Relaxed structures from a DFT study of the 180° domain wall on (21-30) in wurtzite Al0.833Y0.167N

They can include metastable forms and reference structures, such as a clean host or a free molecule. Learned potentials proposed many of the starting structures, and made any amorphous part.

The alloy with the wall at one place (Al90N108Y18), relaxed in r2SCAN+rVV10:
216
Lattice="10.1784 0 0 0 8.5215 0 0.1747 2.8719 28.4856" pbc="T T T"
Al 4.696 0.294 0.268
N 2.786 0.282 0.39
Al 9.885 0.333 0.48
N 7.971 0.378 0.562
N 5.336 2.047 0.711
Al 2.198 2.056 0.783
Al 7.271 2.076 0.8
N 0.322 1.992 0.995
Al 4.734 5.743 1.379
N 5.371 7.518 1.439
N 2.665 5.753 1.474
N 7.671 5.751 1.531
Y 9.935 5.757 1.621
Al 7.256 7.601 1.708
Al 2.173 7.622 1.776
N 0.319 7.801 1.862
Al 4.742 2.758 2.398
N 7.924 2.765 2.426
N 2.85 2.651 2.474
Al 9.837 2.625 2.602
N 5.265 4.539 2.756
Al 7.204 4.468 2.826
Al 2.263 4.439 2.885
N 0.418 4.255 3.089
Y 4.805 8.255 3.442
N 7.863 8.366 3.371
Al 9.818 8.282 3.529
N 2.576 8.16 3.571
Al 7.343 1.615 3.847
N 5.47 1.807 3.822
Al 2.131 1.482 3.854
N 0.229 1.468 3.998
N 7.983 4.767 4.527
Al 4.71 5.045 4.534
N 2.779 5.116 4.602
Al 9.864 4.912 4.661
N 5.369 6.716 4.836
N 0.033 6.869 4.912
Al 2.019 6.9 4.894
Y 7.555 6.874 4.969
N 2.815 2.07 5.53
Al 4.776 2.184 5.512
N 7.956 2.052 5.623
Al 9.829 2.081 5.676
Al 7.291 3.803 5.977
Al 2.222 3.864 5.951
N 5.347 3.921 5.96
N 0.312 3.841 6.079
N 5.534 0.981 6.698
N 2.406 7.533 6.67
Y 4.674 7.51 6.705
Al 9.917 7.541 6.797
Al 2.082 0.911 6.888
N 0.183 0.874 7.045
Al 7.381 0.883 6.992
N 7.999 7.615 7.02
N 2.825 4.485 7.649
Al 4.775 4.51 7.679
N 7.949 4.488 7.673
Al 9.842 4.461 7.745
Al 2.134 6.194 8.051
N 0.245 6.251 8.14
N 5.474 6.141 8.168
Al 7.338 6.256 8.165
N 2.727 1.591 8.481
Y 4.941 1.541 8.724
Al 9.718 1.487 8.74
N 7.789 1.536 8.77
Al 2.176 3.284 9.015
N 0.242 3.242 9.123
Al 7.34 3.386 9.112
N 5.475 3.587 9.122
N 2.912 6.593 9.762
Al 4.828 6.677 9.828
Al 9.751 6.798 9.842
N 7.904 6.759 9.905
N 5.571 8.366 9.934
Y 2.128 8.662 9.987
Al 7.473 8.61 10.061
N 10.055 8.704 10.125
N 2.809 3.781 10.781
Al 4.738 3.947 10.793
N 7.982 3.878 10.836
Al 9.862 3.832 10.859
Al 2.189 5.506 11.146
N 0.253 5.617 11.142
Al 7.268 5.605 11.249
N 5.327 5.659 11.349
N 2.929 9.47 11.796
N 5.462 2.697 11.884
Y 5.196 9.1 11.912
N 7.786 9.303 11.928
Al 9.737 9.354 11.874
Al 7.312 2.698 12.124
N 0.293 2.574 12.225
Al 2.251 2.6 12.161
N 2.172 5.896 12.997
Al 0.284 6.101 12.982
N 7.412 6.22 13.042
Al 5.438 6.211 13.196
Al 8.021 7.949 13.347
N 10.009 8.025 13.277
Y 2.591 8.028 13.378
N 4.785 7.867 13.692
N 7.346 3.326 13.868
Y 5.063 3.119 14.009
N 2.459 3.087 14.085
Al 0.432 3.153 14.065
N 9.896 4.902 14.345
Al 7.986 4.982 14.364
Al 2.806 4.936 14.464
N 4.702 5.178 14.599
N 7.345 8.42 15.001
Al 0.251 8.656 15.084
Al 5.476 8.498 15.266
N 2.077 8.775 15.35
Y 7.877 1.971 15.475
N 10.096 1.995 15.474
Al 2.824 1.907 15.657
N 4.785 1.708 15.756
Al 0.238 5.506 16.094
N 2.117 5.299 16.175
N 7.405 5.486 16.172
N 9.802 7.295 16.213
Al 5.506 5.539 16.277
Al 7.894 7.336 16.423
Y 2.96 7.301 16.656
N 5.158 7.34 16.71
Al 0.382 2.665 17.235
N 2.295 2.527 17.391
Al 5.357 2.547 17.382
N 7.217 2.675 17.416
Al 2.852 4.318 17.647
N 4.759 4.378 17.627
Al 7.965 4.36 17.628
N 9.891 4.399 17.553
N 7.491 8.273 18.097
Y 0.197 8.14 18.182
Al 5.537 8.147 18.339
N 2.423 8.089 18.646
Al 7.938 10.048 18.677
N 9.825 10.231 18.654
Al 2.926 9.885 18.818
N 4.835 9.882 18.774
N 7.282 4.756 19.318
Al 0.367 4.936 19.303
Al 5.412 4.902 19.363
N 2.345 5.024 19.39
N 9.87 6.598 19.583
Al 3.11 6.822 19.826
N 5.089 6.823 19.77
Y 7.719 6.827 19.798
Al 0.326 2.099 20.362
N 7.331 10.504 20.403
N 2.284 10.519 20.516
Al 5.452 10.527 20.453
Al 7.997 3.748 20.73
Al 2.883 3.807 20.814
N 4.799 3.791 20.791
N 9.951 3.856 20.789
Y 0.457 7.418 21.4
N 9.757 9.402 21.547
N 2.694 7.442 21.568
Al 5.401 7.481 21.639
Al 3.068 9.305 21.846
N 4.932 9.328 21.826
Al 7.893 9.39 21.802
N 7.317 7.586 21.855
N 7.389 4.459 22.381
N 2.291 4.418 22.546
Al 5.479 4.411 22.485
Al 0.338 4.452 22.55
Al 3.002 6.178 22.948
N 4.876 6.161 22.922
Al 7.969 6.176 22.935
N 9.881 6.167 23.012
N 7.364 10.143 23.438
Y 0.395 9.922 23.514
N 2.617 9.883 23.602
Al 5.443 9.962 23.551
Al 7.958 3.343 23.824
Al 3.003 3.218 23.911
N 4.88 3.24 23.871
N 9.868 3.38 23.953
N 7.284 6.536 24.614
Al 5.437 6.72 24.643
Al 0.438 6.748 24.656
N 2.394 6.791 24.663
N 4.985 8.607 24.942
Y 7.873 8.561 24.93
Al 3.031 8.612 24.977
N 10.132 8.507 25.121
N 7.295 3.868 25.49
Al 0.47 3.81 25.635
N 2.395 3.794 25.64
Al 5.439 3.798 25.602
N 9.892 5.485 25.833
Al 7.995 5.518 25.953
Al 2.986 5.586 26.074
N 4.881 5.574 26.064
N 2.47 9.214 26.747
Al 0.543 9.3 26.743
Al 5.373 9.196 26.766
N 7.186 9.057 26.922
N 4.909 11.065 26.947
Y 8.007 11.038 27.033
Al 2.926 11.072 27.032
N 10.306 11.147 27.083
Al 5.551 6.181 27.746
Y 0.179 6.215 27.788
N 2.468 6.173 27.8
N 7.582 6.162 27.774
N 9.831 8.305 28.001
Al 2.998 7.95 28.125
N 4.884 7.919 28.107
Al 7.952 8.027 28.198

The alloy with the wall at one place (Al90N108Y18), relaxed in r2SCAN+rVV10:
216
Lattice="10.1784 0 0 0 8.5215 0 0.1747 2.8719 28.4856" pbc="T T T"
Al 4.701 0.287 0.27
N 2.791 0.275 0.393
Al 9.892 0.326 0.483
N 7.976 0.371 0.564
N 5.342 2.041 0.703
Al 2.201 2.048 0.784
Al 7.276 2.07 0.797
N 0.327 1.984 0.996
Al 4.738 5.736 1.382
N 5.374 7.513 1.444
N 2.67 5.745 1.478
N 7.675 5.745 1.534
Y 9.94 5.751 1.625
Al 7.26 7.595 1.708
Al 2.181 7.614 1.78
N 0.327 7.794 1.865
Al 4.744 2.749 2.384
N 7.932 2.758 2.422
N 2.854 2.642 2.474
Al 9.843 2.616 2.604
N 5.269 4.526 2.752
Al 7.208 4.458 2.825
Al 2.267 4.429 2.888
N 0.423 4.246 3.091
N 7.867 8.358 3.372
Y 4.818 8.241 3.453
Al 9.822 8.274 3.532
N 2.586 8.148 3.577
Al 7.35 1.608 3.84
N 5.477 1.802 3.802
Al 2.136 1.471 3.855
N 0.235 1.458 4.001
N 7.987 4.752 4.527
Al 4.715 5.016 4.534
N 2.784 5.101 4.61
Al 9.868 4.899 4.664
N 5.379 6.681 4.826
N 0.037 6.857 4.913
Al 2.017 6.886 4.897
Y 7.562 6.859 4.966
N 2.818 2.058 5.532
Al 4.779 2.164 5.486
N 7.963 2.042 5.616
Al 9.834 2.073 5.679
Al 7.295 3.789 5.978
Al 2.226 3.852 5.963
N 5.347 3.892 5.976
N 0.316 3.833 6.085
N 5.548 0.918 6.619
N 2.395 7.517 6.678
Y 4.665 7.458 6.687
Al 9.925 7.529 6.807
Al 2.076 0.898 6.888
Al 7.394 0.857 6.969
N 8.012 7.596 7.012
N 0.179 0.867 7.057
N 2.828 4.47 7.665
Al 4.773 4.488 7.701
N 7.945 4.475 7.671
Al 9.841 4.451 7.752
Al 2.137 6.177 8.073
N 5.481 6.119 8.172
N 0.248 6.241 8.163
Al 7.345 6.245 8.162
N 2.719 1.576 8.483
Y 4.935 1.513 8.615
N 7.764 1.53 8.748
Al 9.689 1.488 8.751
Al 2.176 3.268 9.042
N 0.241 3.242 9.128
Al 7.328 3.374 9.11
N 5.452 3.537 9.149
N 2.92 6.592 9.779
Al 4.838 6.692 9.82
N 7.897 6.76 9.893
Al 9.747 6.798 9.863
N 5.544 8.4 9.908
Y 2.061 8.649 9.966
Al 7.447 8.613 10.068
N 9.99 8.707 10.137
N 2.784 3.748 10.813
Al 4.737 3.945 10.818
N 7.984 3.885 10.807
Al 9.866 3.851 10.855
Al 2.236 5.502 11.198
Al 7.283 5.608 11.245
N 0.304 5.659 11.231
N 5.376 5.666 11.314
Y 5.003 9.275 11.802
N 2.802 9.474 11.793
N 7.697 9.294 11.941
Al 9.668 9.296 11.93
N 5.524 2.826 12.035
Al 7.361 2.717 12.144
N 0.174 2.577 12.224
Al 2.123 2.596 12.248
N 7.894 6.231 12.936
N 2.889 5.83 12.972
Al 9.797 6.257 12.953
Al 4.767 6.129 13.053
N 0.086 8.087 13.246
Al 7.254 7.944 13.283
Y 2.403 7.994 13.314
N 5.132 7.91 13.502
N 7.854 3.357 13.84
Al 9.806 3.219 13.948
N 2.61 3.03 14.069
Y 4.854 3.219 14.052
Al 2.087 4.797 14.345
N 0.174 4.988 14.267
Al 7.369 5.1 14.371
N 5.484 5.221 14.51
N 7.314 8.361 15.05
Al 0.248 8.709 15.048
Al 5.443 8.476 15.267
N 2.12 8.77 15.32
Y 7.742 1.913 15.525
N 9.987 2.007 15.467
Al 2.809 1.909 15.627
N 4.862 1.722 15.741
Al 0.241 5.529 16.108
N 2.153 5.275 16.165
N 9.87 7.332 16.221
N 7.49 5.539 16.284
Al 5.579 5.588 16.334
Al 7.98 7.351 16.437
Y 2.871 7.283 16.683
N 5.059 7.346 16.696
Al 0.364 2.67 17.197
N 2.293 2.516 17.37
Al 5.364 2.563 17.395
N 7.22 2.71 17.454
Al 2.863 4.31 17.625
N 4.774 4.388 17.614
N 9.921 4.408 17.558
Al 8.009 4.371 17.668
N 7.477 8.304 18.076
Y 0.19 8.174 18.21
Al 5.514 8.16 18.317
N 2.403 8.104 18.678
Al 7.939 10.068 18.692
N 9.823 10.262 18.657
Al 2.918 9.896 18.816
N 4.828 9.893 18.773
N 7.29 4.768 19.346
Al 0.383 4.943 19.304
Al 5.419 4.905 19.368
N 2.358 5.029 19.381
N 9.861 6.6 19.579
Al 3.113 6.827 19.831
N 5.091 6.832 19.759
Y 7.71 6.847 19.784
Al 0.331 2.112 20.364
N 7.332 10.51 20.416
N 2.288 10.531 20.518
Al 5.453 10.531 20.457
Al 8.004 3.756 20.746
Al 2.889 3.815 20.814
N 4.803 3.796 20.793
N 9.959 3.867 20.796
Y 0.46 7.414 21.397
N 9.763 9.402 21.54
N 2.698 7.443 21.574
Al 5.404 7.484 21.638
Al 3.07 9.309 21.846
N 4.934 9.33 21.827
Al 7.898 9.389 21.806
N 7.321 7.584 21.851
N 7.394 4.457 22.395
N 2.297 4.421 22.549
Al 5.485 4.412 22.489
Al 0.345 4.455 22.557
N 4.882 6.162 22.921
Al 7.974 6.176 22.935
Al 3.008 6.18 22.952
N 9.886 6.169 23.016
N 7.372 10.139 23.444
Y 0.398 9.919 23.513
N 2.62 9.883 23.604
Al 5.449 9.96 23.553
Al 7.964 3.341 23.831
Al 3.008 3.218 23.913
N 4.885 3.239 23.873
N 9.875 3.378 23.956
N 7.289 6.535 24.615
Al 5.443 6.719 24.643
Al 0.444 6.748 24.659
N 2.4 6.79 24.666
N 4.989 8.605 24.943
Y 7.88 8.558 24.936
Al 3.035 8.611 24.978
N 10.138 8.507 25.123
N 7.3 3.865 25.496
Al 0.476 3.807 25.638
N 2.401 3.792 25.643
Al 5.443 3.796 25.605
N 9.898 5.483 25.835
Al 8.001 5.516 25.953
Al 2.992 5.584 26.076
N 4.886 5.572 26.063
N 2.475 9.21 26.75
Al 0.55 9.297 26.745
Al 5.377 9.193 26.768
N 7.19 9.054 26.927
N 4.913 11.061 26.949
Y 8.015 11.034 27.034
Al 2.931 11.068 27.034
N 10.314 11.144 27.086
Al 5.558 6.179 27.744
Y 0.183 6.211 27.791
N 2.473 6.168 27.803
N 7.589 6.159 27.774
N 9.837 8.302 28.004
Al 3.002 7.945 28.127
N 4.889 7.915 28.109
Al 7.958 8.023 28.201

The alloy with the wall at one place (Al90N108Y18), relaxed in r2SCAN+rVV10:
216
Lattice="10.1784 0 0 0 8.5215 0 0.1747 2.8719 28.4856" pbc="T T T"
Al 4.69 0.288 0.27
N 2.781 0.275 0.391
Al 9.882 0.326 0.482
N 7.965 0.369 0.562
N 5.331 2.041 0.703
Al 2.192 2.047 0.783
Al 7.266 2.068 0.797
N 0.317 1.983 0.995
Al 4.728 5.735 1.384
N 5.361 7.513 1.445
N 2.661 5.743 1.477
N 7.659 5.744 1.538
Y 9.923 5.753 1.634
Al 7.247 7.595 1.708
Al 2.171 7.612 1.778
N 0.317 7.794 1.863
Al 4.733 2.745 2.387
N 7.92 2.754 2.422
N 2.843 2.638 2.473
Al 9.832 2.613 2.602
N 5.257 4.521 2.755
Al 7.194 4.453 2.827
Al 2.257 4.425 2.886
N 0.413 4.241 3.088
N 7.856 8.355 3.369
Y 4.806 8.237 3.457
Al 9.811 8.271 3.53
N 2.575 8.144 3.575
Al 7.338 1.604 3.841
N 5.465 1.799 3.806
Al 2.125 1.466 3.854
N 0.224 1.455 3.998
N 7.975 4.744 4.529
Al 4.703 5.008 4.539
N 2.773 5.094 4.608
Al 9.857 4.892 4.662
N 5.368 6.674 4.827
N 10.204 6.849 4.905
Al 2.007 6.88 4.893
Y 7.551 6.852 4.961
N 2.808 2.05 5.531
Al 4.768 2.156 5.493
N 7.95 2.034 5.617
Al 9.822 2.065 5.676
Al 2.216 3.844 5.96
Al 7.283 3.781 5.982
N 5.335 3.884 5.986
N 0.305 3.824 6.078
N 5.533 0.907 6.626
Y 4.656 7.445 6.691
N 2.386 7.508 6.672
Al 9.913 7.519 6.798
Al 2.065 0.888 6.886
Al 7.38 0.847 6.97
N 0.168 0.856 7.044
N 7.999 7.584 7.005
Al 9.827 4.439 7.744
N 2.82 4.462 7.661
Al 4.765 4.478 7.719
N 7.93 4.462 7.674
N 0.235 6.228 8.148
Al 2.124 6.168 8.064
N 5.474 6.112 8.182
Al 7.338 6.236 8.161
N 2.705 1.567 8.481
Y 4.921 1.504 8.628
N 7.754 1.513 8.748
Al 9.684 1.47 8.74
Al 2.166 3.263 9.033
N 0.228 3.23 9.112
Al 7.315 3.358 9.117
N 5.44 3.523 9.177
N 2.909 6.58 9.763
Al 4.826 6.687 9.829
Al 9.743 6.791 9.846
N 7.889 6.76 9.888
N 5.512 8.404 9.942
Y 2.079 8.639 9.976
Al 7.414 8.607 10.076
N 10.009 8.69 10.113
N 2.782 3.74 10.804
Al 9.84 3.836 10.831
N 7.958 3.874 10.812
Al 4.742 3.932 10.861
Al 2.243 5.499 11.186
N 0.301 5.636 11.21
Al 7.266 5.605 11.237
N 5.366 5.668 11.319
N 2.819 9.451 11.818
Y 5.027 9.265 11.869
N 7.686 9.293 11.929
Al 9.635 9.29 11.876
N 5.501 2.84 12.137
N 0.16 2.547 12.169
Al 2.089 2.578 12.185
Al 7.352 2.721 12.186
N 7.874 6.209 12.922
Al 9.761 6.216 12.905
N 2.919 5.868 12.957
Al 4.814 6.143 13.08
N 10.254 8.054 13.178
Al 7.267 7.939 13.338
Y 2.3 7.995 13.324
N 5.331 7.903 13.579
N 7.971 3.348 13.847
Al 9.874 3.206 13.911
N 2.416 3.056 14
Y 4.671 3.193 14.136
Al 2.057 4.846 14.286
N 0.163 5.01 14.255
Al 7.377 5.059 14.356
N 5.492 5.16 14.505
Al 9.815 8.558 14.921
N 7.953 8.384 14.962
N 2.902 8.844 15.223
Al 4.834 8.644 15.253
N 10.253 1.91 15.448
Al 2.068 1.938 15.481
Y 7.617 1.937 15.524
N 5.379 1.823 15.688
N 2.189 5.224 16.114
Al 0.287 5.492 16.106
Al 5.574 5.635 16.301
N 7.498 5.574 16.278
N 10.076 7.303 16.285
Al 8.028 7.346 16.467
Y 2.783 7.262 16.704
N 5.02 7.386 16.658
N 2.228 2.507 17.339
Al 0.313 2.682 17.295
Al 5.463 2.607 17.384
N 7.323 2.755 17.507
Al 2.884 4.276 17.584
N 4.796 4.402 17.6
N 9.926 4.429 17.571
Al 8.021 4.424 17.687
N 7.5 8.319 18.057
Y 0.183 8.189 18.275
Al 5.517 8.186 18.261
N 2.394 8.132 18.691
N 4.842 9.926 18.73
Al 7.954 10.084 18.72
N 9.821 10.265 18.718
Al 2.925 9.917 18.773
Al 0.396 4.959 19.32
N 7.289 4.806 19.365
Al 5.418 4.93 19.36
N 2.369 5.04 19.352
N 9.85 6.6 19.618
N 5.094 6.862 19.744
Al 3.12 6.847 19.825
Y 7.694 6.88 19.8
Al 0.348 2.127 20.399
Al 5.447 10.546 20.441
N 7.327 10.521 20.432
N 2.302 10.549 20.501
Al 8.002 3.774 20.75
Al 2.894 3.832 20.802
N 4.805 3.814 20.784
N 9.963 3.879 20.806
Y 0.46 7.42 21.426
N 2.701 7.452 21.571
Al 5.395 7.501 21.636
N 9.767 9.412 21.563
Al 3.065 9.324 21.834
N 4.929 9.347 21.817
Al 7.896 9.405 21.822
N 7.314 7.601 21.869
N 7.39 4.466 22.401
N 2.295 4.433 22.542
Al 5.482 4.422 22.485
Al 0.342 4.464 22.565
N 4.88 6.172 22.918
Al 7.966 6.183 22.943
Al 3.007 6.189 22.95
N 9.877 6.174 23.031
Y 0.393 9.927 23.536
Al 5.442 9.971 23.549
N 7.365 10.151 23.455
N 2.615 9.891 23.597
Al 7.958 3.352 23.837
Al 3.003 3.227 23.908
N 4.879 3.249 23.87
N 9.87 3.388 23.963
N 7.281 6.538 24.622
Al 5.436 6.724 24.643
Al 0.437 6.752 24.67
N 2.393 6.796 24.665
N 4.983 8.612 24.94
Y 7.869 8.561 24.938
Al 3.03 8.617 24.975
N 10.127 8.507 25.135
N 7.293 3.872 25.502
Al 0.47 3.814 25.643
N 2.394 3.796 25.64
Al 5.436 3.801 25.605
N 9.891 5.487 25.846
Al 7.993 5.52 25.961
Al 2.984 5.589 26.076
N 4.877 5.578 26.062
N 2.468 9.213 26.748
Al 5.367 9.197 26.769
Al 0.542 9.299 26.753
N 7.18 9.056 26.929
N 4.904 11.064 26.947
Y 8.009 11.034 27.032
Al 2.923 11.072 27.032
N 10.309 11.146 27.087
Al 5.548 6.181 27.745
Y 0.174 6.218 27.8
N 2.463 6.17 27.803
N 7.579 6.162 27.778
N 9.825 8.309 28.012
Al 2.994 7.947 28.127
N 4.88 7.917 28.109
Al 7.946 8.026 28.205
